Relaxed surfaces of HfNiBi (Pmma)

Miller indices refer to the conventional cell with roughly a = 4.0 Å, b = 3.3 Å, c = 10.2 Å. A slab's termination, or an adsorbate's site, needn't be the most stable one. Unless it was free, the lattice is the bulk crystal's, which may come from another functional.

A (001) slab (4 Bi, 4 Hf and 4 Ni atoms), relaxed in r2SCAN+rVV10:
12
Lattice="3.2365 0 0 0 4.0091 0 0 0 31.8888" pbc="T T F"
Bi 1.618 3.007 7.501
Hf 0 1.002 9.511
Ni 1.618 3.007 10.193
Ni 1.618 1.002 11.598
Hf 0 3.007 12.284
Bi 1.618 1.002 14.299
Bi 1.618 3.007 17.589
Hf 0 1.002 19.605
Ni 1.618 3.007 20.291
Ni 1.618 1.002 21.695
Hf 0 3.007 22.377
Bi 1.618 1.002 24.387
